Relaxed structures: AuSnAs

Films of AuSnAs with (100) faces were cut to different thicknesses. Each has the bulk's composition, and bare surfaces. Indices refer to the conventional cell of the ordered crystal (C2). The in-plane lattice was held at the bulk's, and all atoms relaxed.

AuSnAs (C2), relaxed in optB88-vdW (CP2K):
{"group": "C2", "cell": {"a": 7.839, "b": 6.696, "c": 6.785, "beta": 117.48}, "sites": [["As", "4c", 0.1803, 0.1416, 0.5771], ["Au", "4c", 0.2466, 0.9994, 0.2638], ["Sn", "4c", 0.2039, 0.3732, 0.0866]]}

The (100) surface of AuSnAs (C2), 6.7 Å film, relaxed in r2SCAN (our DFT code):
12
Lattice="6.6451 0 0 0 6.5339 0 0 0 17.2218" pbc="T T F"
As 3.503 0.949 6.401
Au 5.762 0.03 7.027
Au 2.719 3.22 7.113
Sn 1.707 5.729 7.192
Sn 0.244 2.361 7.372
As 5.002 4.231 7.382
As 5.168 4.231 9.84
Sn 3.281 2.361 9.85
Sn 1.818 5.729 10.03
Au 0.806 3.22 10.108
Au 4.408 0.03 10.195
As 0.022 0.949 10.821

The (100) surface of AuSnAs (C2), 6.7 Å film, relaxed in PBEsol (our DFT code):
12
Lattice="6.6284 0 0 0 6.5614 0 0 0 17.2218" pbc="T T F"
As 3.465 0.972 6.475
Au 5.693 0.025 7.128
Au 2.68 3.254 7.138
Sn 1.656 5.752 7.2
Sn 0.222 2.349 7.423
As 4.968 4.239 7.383
Sn 3.294 2.349 9.799
As 5.177 4.239 9.839
Sn 1.86 5.752 10.022
Au 4.452 0.025 10.094
Au 0.836 3.254 10.084
As 0.051 0.972 10.747

The (100) surface of AuSnAs (C2), 6.7 Å film, relaxed in optB88-vdW (CP2K):
12
Lattice="6.7849 0 0 0 6.6953 0 0 0 17.2218" pbc="T T F"
As 3.619 0.976 6.319
Au 5.918 0.035 7.059
Au 2.803 3.286 7.06
Sn 1.811 5.868 7.143
As 5.132 4.338 7.35
Sn 0.274 2.428 7.367
Sn 3.325 2.428 9.854
As 5.252 4.338 9.872
Sn 1.788 5.868 10.079
Au 4.466 0.035 10.163
Au 0.796 3.286 10.161
As 6.765 0.976 10.902

The (100) surface of AuSnAs (C2), 10.0 Å film, relaxed in r2SCAN (our DFT code):
18
Lattice="6.6451 0 0 0 6.5339 0 0 0 20.5573" pbc="T T F"
As 3.51 1.013 6.208
Au 5.736 0.077 6.944
Au 2.67 3.292 6.875
Sn 1.699 5.832 7.003
Sn 0.24 2.421 7.301
As 4.939 4.253 7.264
As 5.163 4.073 9.709
Sn 1.937 5.596 9.87
Au 0.866 3.126 10.07
Au 4.422 6.393 10.488
Sn 3.35 2.329 10.688
As 0.124 0.806 10.848
As 0.349 0.986 13.294
Sn 5.047 5.688 13.257
Sn 3.588 2.565 13.554
Au 6.196 3.344 13.614
Au 2.618 0.025 13.682
As 1.777 4.279 14.349

The (100) surface of AuSnAs (C2), 10.0 Å film, relaxed in PBEsol (our DFT code):
18
Lattice="6.6284 0 0 0 6.5614 0 0 0 20.5573" pbc="T T F"
As 3.472 1.035 6.323
Au 2.639 3.308 6.986
Au 5.68 0.077 7.056
Sn 1.657 5.846 7.055
As 4.904 4.278 7.303
Sn 0.213 2.42 7.391
As 5.148 4.097 9.748
Sn 1.94 5.6 9.906
Au 0.851 3.146 10.097
Au 4.423 6.427 10.46
Sn 3.334 2.319 10.652
As 0.127 0.816 10.809
Sn 5.061 5.701 13.167
As 0.371 0.997 13.254
Sn 3.617 2.565 13.503
Au 6.222 3.358 13.501
Au 2.635 0.027 13.571
As 1.802 4.316 14.234

The (100) surface of AuSnAs (C2), 10.0 Å film, relaxed in optB88-vdW (CP2K):
18
Lattice="6.7849 0 0 0 6.6953 0 0 0 20.5573" pbc="T T F"
As 3.606 1.037 6.151
Au 2.733 3.349 6.855
Sn 1.751 5.958 6.896
Au 5.86 0.066 6.951
Sn 0.246 2.472 7.297
As 5.042 4.35 7.262
As 5.274 4.197 9.759
Sn 1.976 5.75 9.829
Au 0.889 3.237 10.109
Au 4.509 6.585 10.448
Sn 3.422 2.402 10.728
As 0.125 0.849 10.798
As 0.356 1.003 13.296
Sn 5.153 5.82 13.26
Au 6.323 3.413 13.606
Au 2.666 0.001 13.703
Sn 3.647 2.61 13.661
As 1.793 4.385 14.407

The (100) surface of AuSnAs (C2), 13.3 Å film, relaxed in r2SCAN (our DFT code):
24
Lattice="6.6451 0 0 0 6.5339 0 0 0 23.8928" pbc="T T F"
As 3.524 1.019 6.091
Au 2.689 3.285 6.795
Au 5.748 0.077 6.869
Sn 1.728 5.826 6.919
As 4.972 4.25 7.138
Sn 0.253 2.414 7.218
As 5.154 4.161 9.597
Sn 1.886 5.641 9.783
Au 0.835 3.161 10.004
Au 4.382 6.502 10.197
Sn 3.349 2.416 10.54
As 0.068 0.824 10.719
As 0.337 0.824 13.174
Sn 3.701 2.416 13.353
Au 2.667 6.502 13.696
Au 6.215 3.161 13.889
Sn 5.164 5.641 14.11
As 1.896 4.161 14.295
Sn 0.152 2.414 16.675
As 2.078 4.25 16.754
Au 1.302 0.077 17.024
Sn 5.322 5.826 16.974
Au 4.361 3.285 17.098
As 3.526 1.019 17.802

The (100) surface of AuSnAs (C2), 13.3 Å film, relaxed in PBEsol (our DFT code):
24
Lattice="6.6284 0 0 0 6.5614 0 0 0 23.8928" pbc="T T F"
As 3.5 1.031 6.27
Au 5.706 0.069 7.031
Au 2.674 3.294 6.969
Sn 1.697 5.832 7.037
As 4.954 4.265 7.217
Sn 0.239 2.404 7.356
As 5.162 4.197 9.671
Sn 1.917 5.654 9.892
Au 0.847 3.187 10.051
Au 4.411 6.542 10.211
Sn 3.355 2.416 10.543
As 0.087 0.852 10.715
As 0.317 0.852 13.178
Sn 3.677 2.416 13.35
Au 2.622 6.542 13.682
Au 6.186 3.187 13.842
Sn 5.115 5.654 14.001
As 1.87 4.197 14.222
Sn 0.165 2.404 16.537
As 2.078 4.265 16.676
Au 1.326 0.069 16.862
Au 4.359 3.294 16.924
Sn 5.335 5.832 16.856
As 3.533 1.031 17.623

The (100) surface of AuSnAs (C2), 13.3 Å film, relaxed in optB88-vdW (CP2K):
24
Lattice="6.7849 0 0 0 6.6953 0 0 0 23.8928" pbc="T T F"
As 3.621 1.036 6.023
Au 2.761 3.336 6.775
Sn 1.788 5.95 6.837
Au 5.877 0.065 6.862
As 5.085 4.348 7.114
Sn 0.263 2.463 7.198
As 5.267 4.286 9.627
Sn 1.919 5.789 9.769
Au 0.854 3.259 10.029
Au 4.468 6.678 10.18
Sn 3.425 2.482 10.525
As 0.062 0.862 10.693
As 0.352 0.862 13.2
Sn 3.773 2.482 13.368
Au 2.731 6.678 13.713
Au 6.344 3.259 13.864
Sn 5.279 5.789 14.124
As 1.931 4.286 14.266
Sn 0.151 2.463 16.695
As 2.113 4.348 16.779
Au 1.321 0.065 17.031
Au 4.437 3.336 17.118
Sn 5.41 5.95 17.056
As 3.577 1.036 17.87

The (100) surface of AuSnAs (C2), 16.7 Å film, relaxed in r2SCAN (our DFT code):
30
Lattice="6.6451 0 0 0 6.5339 0 0 0 27.2283" pbc="T T F"
As 3.559 1.023 6.017
Au 2.723 3.287 6.71
Au 5.779 0.08 6.809
Sn 1.763 5.828 6.848
As 5 4.253 7.084
Sn 0.289 2.418 7.15
As 5.174 4.158 9.54
Sn 1.913 5.646 9.702
Au 0.86 3.171 9.942
Au 4.41 6.497 10.137
Sn 3.367 2.404 10.466
As 0.1 0.833 10.651
As 0.327 0.904 13.104
Sn 3.676 2.441 13.28
Au 6.177 3.26 13.627
Au 2.636 6.527 13.602
Sn 5.136 5.708 13.949
As 1.841 4.171 14.124
As 2.068 4.1 16.577
Sn 5.446 5.671 16.762
Au 4.403 3.23 17.091
Au 1.308 6.438 17.287
Sn 0.255 2.379 17.526
As 3.639 0.891 17.688
As 3.813 0.986 20.144
Sn 1.879 5.685 20.078
Sn 0.405 2.561 20.381
Au 3.033 3.347 20.42
Au 6.089 0.021 20.518
As 5.253 4.29 21.211

The (100) surface of AuSnAs (C2), 16.7 Å film, relaxed in PBEsol (our DFT code):
30
Lattice="6.6284 0 0 0 6.5614 0 0 0 27.2283" pbc="T T F"
As 3.598 1.027 6.263
Au 2.763 3.285 6.965
Sn 1.797 5.831 7.049
Au 5.797 0.062 7.054
As 5.035 4.26 7.256
Sn 0.333 2.399 7.384
As 5.215 4.197 9.708
Sn 1.976 5.661 9.901
Au 0.907 3.203 10.083
Au 4.466 6.535 10.263
Sn 3.413 2.407 10.573
As 0.147 0.867 10.72
As 0.328 0.941 13.175
Sn 3.683 2.439 13.391
Au 2.614 0.005 13.6
Au 6.176 3.286 13.629
Sn 5.108 5.72 13.838
As 1.834 4.222 14.054
As 2.015 4.148 16.508
Sn 5.377 5.688 16.655
Au 4.324 3.254 16.965
Au 1.255 6.484 17.145
Sn 0.185 2.38 17.328
As 3.575 0.917 17.52
Sn 1.828 5.679 19.845
As 3.755 0.979 19.973
Sn 0.365 2.55 20.18
Au 2.994 3.343 20.174
Au 6.027 0.004 20.263
As 5.193 4.307 20.965

The (100) surface of AuSnAs (C2), 16.7 Å film, relaxed in optB88-vdW (CP2K):
30
Lattice="6.7849 0 0 0 6.6953 0 0 0 27.2283" pbc="T T F"
As 3.662 1.036 5.962
Au 2.797 3.333 6.703
Au 5.911 0.064 6.823
Sn 1.829 5.948 6.777
Sn 0.301 2.464 7.149
As 5.113 4.347 7.082
As 5.292 4.284 9.59
Sn 1.952 5.796 9.698
Au 0.886 3.274 9.976
Au 4.5 6.674 10.135
Sn 3.448 2.47 10.471
As 0.099 0.877 10.625
As 0.337 0.94 13.129
Sn 3.749 2.497 13.32
Au 6.307 3.343 13.617
Au 2.691 6.69 13.612
Sn 5.249 5.844 13.908
As 1.876 4.287 14.099
As 2.114 4.224 16.603
Sn 5.549 5.818 16.758
Au 4.498 3.326 17.094
Au 1.327 6.621 17.252
Sn 0.261 2.448 17.53
As 3.706 0.936 17.638
As 3.885 1 20.147
Sn 1.912 5.811 20.079
Au 3.087 3.412 20.405
Sn 0.383 2.601 20.451
Au 6.201 6.681 20.525
As 5.335 4.384 21.266
